Relaxed structures from a DFT study of SiCl4 adsorbed on Ge(100)-(2×1), with one SH and one H on each dimer, and every SH on the same side of the row

They can include metastable forms and reference structures, such as a clean host or a free molecule. Learned potentials proposed many of the starting structures, and made any amorphous part.

A slab (Cl4Ge56H24S4Si), relaxed in r2SCAN+rVV10 with the first 32 atoms held:
89
Lattice="11.3135 0 0 0 11.3135 0 0 0 33" pbc="T T F"
H 3.677 0.849 5.008
H 9.332 0.846 5.002
H 4.809 1.98 5.006
H 10.468 1.982 5.001
H 0.847 3.673 5.001
H 6.505 3.678 5.008
H 1.982 4.81 5.002
H 7.637 4.81 5.006
H 3.675 6.502 5
H 9.333 6.506 5.008
H 4.812 7.638 5.001
H 10.465 7.64 5.005
H 0.85 9.334 5.009
H 6.503 9.33 5.001
H 1.98 10.467 5.006
H 7.641 10.466 5
Ge 2.828 0 5.938
Ge 8.485 0 5.938
Ge 0 2.828 5.938
Ge 5.657 2.828 5.938
Ge 2.828 5.657 5.938
Ge 8.485 5.657 5.938
Ge 0 8.485 5.938
Ge 5.657 8.485 5.938
Ge 1.414 1.414 7.353
Ge 7.071 1.414 7.353
Ge 4.243 4.243 7.353
Ge 9.899 4.243 7.353
Ge 1.414 7.071 7.353
Ge 7.071 7.071 7.353
Ge 4.243 9.899 7.353
Ge 9.899 9.899 7.353
Ge 11.292 0.022 8.761
Ge 8.507 2.807 8.757
Ge 2.806 2.851 8.76
Ge 0.021 5.636 8.757
Ge 5.636 5.679 8.761
Ge 2.849 8.465 8.757
Ge 8.463 8.507 8.761
Ge 5.678 11.292 8.757
Ge 4.243 1.412 10.085
Ge 7.075 4.243 10.086
Ge 9.903 7.072 10.087
Ge 1.417 9.9 10.089
Ge 9.896 1.415 10.253
Ge 1.41 4.244 10.252
Ge 4.24 7.073 10.253
Ge 7.066 9.899 10.253
Ge 5.665 2.82 11.445
Ge 8.499 5.649 11.451
Ge 0.01 8.48 11.453
Ge 2.84 11.305 11.455
Ge 8.475 0.005 11.71
Ge 11.304 2.835 11.711
Ge 2.82 5.664 11.709
Ge 5.649 8.49 11.714
Ge 1.489 1.339 12.985
Ge 6.99 1.495 13.016
Ge 4.319 4.165 12.978
Ge 9.821 4.321 13.025
Ge 7.149 6.991 12.983
Ge 1.337 7.152 13.022
Ge 9.972 9.822 12.988
Ge 4.165 9.978 13.03
Ge 3.361 2.302 14.244
Ge 6.184 5.129 14.246
Ge 0.53 10.788 14.247
Ge 5.137 0.526 14.287
Ge 7.963 3.344 14.283
Ge 10.796 6.179 14.285
Ge 9.017 7.953 14.251
Ge 2.304 9.009 14.29
H 5.493 0.178 15.74
H 8.344 2.94 15.708
H 11.172 5.831 15.732
H 2.653 8.654 15.742
S 5.569 5.976 16.232
S 11.295 0.256 16.281
S 2.816 3.083 16.279
S 8.472 8.727 16.288
H 2.335 1.911 16.738
H 5.006 4.84 16.688
H 7.981 7.555 16.739
H 10.786 10.402 16.726
Cl 9.111 4.941 17.838
Cl 6.611 2.776 18.191
Si 7.767 4.148 19.131
Cl 6.602 5.619 19.881
Cl 8.766 3.244 20.637

A slab (Cl4Ge56H24S4Si), relaxed in r2SCAN+rVV10 with the first 32 atoms held:
89
Lattice="11.3135 0 0 0 11.3135 0 0 0 33" pbc="T T F"
H 3.677 0.849 5.008
H 9.332 0.846 5.002
H 4.809 1.98 5.006
H 10.468 1.982 5.001
H 0.847 3.673 5.001
H 6.505 3.678 5.008
H 1.982 4.81 5.002
H 7.637 4.81 5.006
H 3.675 6.502 5
H 9.333 6.506 5.008
H 4.812 7.638 5.001
H 10.465 7.64 5.005
H 0.85 9.334 5.009
H 6.503 9.33 5.001
H 1.98 10.467 5.006
H 7.641 10.466 5
Ge 2.828 0 5.938
Ge 8.485 0 5.938
Ge 0 2.828 5.938
Ge 5.657 2.828 5.938
Ge 2.828 5.657 5.938
Ge 8.485 5.657 5.938
Ge 0 8.485 5.938
Ge 5.657 8.485 5.938
Ge 1.414 1.414 7.353
Ge 7.071 1.414 7.353
Ge 4.243 4.243 7.353
Ge 9.899 4.243 7.353
Ge 1.414 7.071 7.353
Ge 7.071 7.071 7.353
Ge 4.243 9.899 7.353
Ge 9.899 9.899 7.353
Ge 11.292 0.021 8.763
Ge 8.507 2.807 8.757
Ge 2.807 2.851 8.76
Ge 0.023 5.634 8.755
Ge 5.635 5.679 8.763
Ge 2.848 8.466 8.758
Ge 8.463 8.507 8.76
Ge 5.677 11.292 8.756
Ge 4.243 1.412 10.086
Ge 7.073 4.239 10.087
Ge 9.903 7.069 10.082
Ge 1.417 9.901 10.093
Ge 7.064 9.899 10.25
Ge 9.898 1.417 10.254
Ge 1.415 4.246 10.253
Ge 4.237 7.075 10.253
Ge 8.497 5.649 11.448
Ge 5.665 2.817 11.451
Ge 0.009 8.473 11.45
Ge 2.84 11.31 11.459
Ge 8.473 0.003 11.704
Ge -0.001 2.836 11.71
Ge 2.821 5.667 11.715
Ge 5.643 8.493 11.713
Ge 1.495 1.344 12.993
Ge 6.985 1.478 13.019
Ge 4.316 4.161 12.985
Ge 9.832 4.327 13.017
Ge 7.147 6.995 12.98
Ge 1.331 7.152 13.031
Ge 9.971 9.821 12.973
Ge 4.164 9.985 13.033
Ge 6.221 5.092 14.223
Ge 9.006 7.963 14.243
Ge 0.505 10.803 14.244
Ge 5.127 0.531 14.301
Ge 3.351 2.313 14.269
Ge 7.985 3.327 14.261
Ge 10.785 6.185 14.296
Ge 2.288 9.026 14.281
H 5.498 0.172 15.747
H 8.319 2.996 15.723
H 11.135 5.825 15.747
H 2.646 8.659 15.727
S 11.181 0.279 16.24
H 4.94 6.489 16.194
S 2.662 2.963 16.299
S 8.385 8.723 16.264
S 5.832 5.505 16.409
H 3.736 3.759 16.5
H 7.786 7.57 16.632
H 10.573 10.453 16.626
Cl 4.931 8.867 17.887
Cl 2.533 6.585 18.012
Cl 1.87 9.739 18.737
Si 3.254 8.278 18.867
Cl 3.707 7.906 20.799

A slab (Cl4Ge56H24S4Si), relaxed in r2SCAN+rVV10 with the first 32 atoms held:
89
Lattice="11.3135 0 0 0 11.3135 0 0 0 33" pbc="T T F"
H 3.677 0.849 5.008
H 9.332 0.846 5.002
H 4.809 1.98 5.006
H 10.468 1.982 5.001
H 0.847 3.673 5.001
H 6.505 3.678 5.008
H 1.982 4.81 5.002
H 7.637 4.81 5.006
H 3.675 6.502 5
H 9.333 6.506 5.008
H 4.812 7.638 5.001
H 10.465 7.64 5.005
H 0.85 9.334 5.009
H 6.503 9.33 5.001
H 1.98 10.467 5.006
H 7.641 10.466 5
Ge 2.828 0 5.938
Ge 8.485 0 5.938
Ge 0 2.828 5.938
Ge 5.657 2.828 5.938
Ge 2.828 5.657 5.938
Ge 8.485 5.657 5.938
Ge 0 8.485 5.938
Ge 5.657 8.485 5.938
Ge 1.414 1.414 7.353
Ge 7.071 1.414 7.353
Ge 4.243 4.243 7.353
Ge 9.899 4.243 7.353
Ge 1.414 7.071 7.353
Ge 7.071 7.071 7.353
Ge 4.243 9.899 7.353
Ge 9.899 9.899 7.353
Ge 11.292 0.022 8.763
Ge 8.507 2.807 8.757
Ge 2.807 2.851 8.761
Ge 0.023 5.634 8.756
Ge 5.635 5.679 8.763
Ge 2.848 8.466 8.758
Ge 8.462 8.507 8.76
Ge 5.677 11.292 8.756
Ge 4.243 1.412 10.086
Ge 7.073 4.239 10.087
Ge 9.901 7.068 10.082
Ge 1.418 9.901 10.091
Ge 9.898 1.417 10.254
Ge 1.415 4.246 10.253
Ge 4.237 7.075 10.253
Ge 7.064 9.898 10.251
Ge 8.496 5.648 11.449
Ge 0.009 8.472 11.447
Ge 5.665 2.817 11.45
Ge 2.84 11.308 11.459
Ge 8.473 0.003 11.704
Ge 0 2.836 11.711
Ge 2.822 5.667 11.715
Ge 5.643 8.493 11.715
Ge 1.495 1.342 12.993
Ge 6.985 1.478 13.018
Ge 4.315 4.161 12.986
Ge 9.832 4.326 13.018
Ge 7.146 6.994 12.983
Ge 1.331 7.153 13.028
Ge 9.972 9.82 12.97
Ge 4.162 9.984 13.036
Ge 6.221 5.09 14.225
Ge 9.009 7.962 14.241
Ge 0.503 10.803 14.245
Ge 5.128 0.531 14.3
Ge 3.35 2.312 14.269
Ge 7.985 3.325 14.262
Ge 10.787 6.184 14.294
Ge 2.286 9.025 14.284
H 5.5 0.175 15.746
H 8.317 2.995 15.724
H 11.139 5.828 15.745
H 2.648 8.648 15.727
S 11.155 0.296 16.227
H 4.932 6.462 16.213
S 2.663 2.953 16.302
S 8.397 8.726 16.263
S 5.836 5.487 16.414
H 3.74 3.744 16.506
H 7.817 7.569 16.647
H 10.534 10.477 16.615
Cl 5.019 8.917 17.811
Cl 2.596 6.678 18.084
Cl 1.983 9.875 18.659
Si 3.349 8.404 18.843
Cl 3.827 8.12 20.785

A slab (Cl4Ge56H24S4Si), relaxed in r2SCAN+rVV10 with the first 32 atoms held:
89
Lattice="11.3135 0 0 0 11.3135 0 0 0 33" pbc="T T F"
H 3.677 0.849 5.008
H 9.332 0.846 5.002
H 4.809 1.98 5.006
H 10.468 1.982 5.001
H 0.847 3.673 5.001
H 6.505 3.678 5.008
H 1.982 4.81 5.002
H 7.637 4.81 5.006
H 3.675 6.502 5
H 9.333 6.506 5.008
H 4.812 7.638 5.001
H 10.465 7.64 5.005
H 0.85 9.334 5.009
H 6.503 9.33 5.001
H 1.98 10.467 5.006
H 7.641 10.466 5
Ge 2.828 0 5.938
Ge 8.485 0 5.938
Ge 0 2.828 5.938
Ge 5.657 2.828 5.938
Ge 2.828 5.657 5.938
Ge 8.485 5.657 5.938
Ge 0 8.485 5.938
Ge 5.657 8.485 5.938
Ge 1.414 1.414 7.353
Ge 7.071 1.414 7.353
Ge 4.243 4.243 7.353
Ge 9.899 4.243 7.353
Ge 1.414 7.071 7.353
Ge 7.071 7.071 7.353
Ge 4.243 9.899 7.353
Ge 9.899 9.899 7.353
Ge 11.292 0.022 8.762
Ge 8.507 2.807 8.757
Ge 2.806 2.851 8.761
Ge 0.023 5.634 8.755
Ge 5.635 5.679 8.763
Ge 2.848 8.466 8.757
Ge 8.462 8.507 8.761
Ge 5.677 11.293 8.756
Ge 4.245 1.414 10.085
Ge 7.074 4.24 10.087
Ge 9.903 7.069 10.082
Ge 1.418 9.9 10.089
Ge 9.898 1.419 10.255
Ge 1.413 4.246 10.255
Ge 4.237 7.075 10.252
Ge 7.066 9.902 10.252
Ge 8.498 5.648 11.449
Ge 0.01 8.473 11.447
Ge 5.667 2.819 11.452
Ge 2.841 11.309 11.454
Ge 8.476 0.007 11.708
Ge 11.311 2.836 11.715
Ge 2.819 5.669 11.715
Ge 5.643 8.495 11.711
Ge 1.497 1.338 12.988
Ge 6.987 1.484 13.023
Ge 4.314 4.163 12.984
Ge 9.83 4.329 13.025
Ge 7.148 6.999 12.977
Ge 1.331 7.157 13.029
Ge 9.977 9.821 12.972
Ge 4.162 9.986 13.03
Ge 6.212 5.105 14.224
Ge 9.008 7.966 14.242
Ge 5.128 0.53 14.297
Ge 3.351 2.31 14.265
Ge 7.978 3.336 14.273
Ge 10.786 6.189 14.297
Ge 2.296 9.022 14.291
Ge 0.502 10.808 14.254
H 5.501 0.17 15.742
H 8.311 3.004 15.734
H 11.14 5.831 15.747
H 2.705 8.609 15.712
H 4.905 6.564 16.13
S 11.11 0.38 16.183
S 2.656 2.949 16.296
S 8.387 8.739 16.258
S 5.78 5.575 16.395
H 3.71 3.773 16.491
H 7.766 7.598 16.628
H 10.47 10.586 16.606
Cl 3.028 10.792 17.977
Cl 0.672 8.447 18.06
Cl 3.814 7.661 18.681
Si 2.402 9.103 18.888
Cl 2.101 9.464 20.852
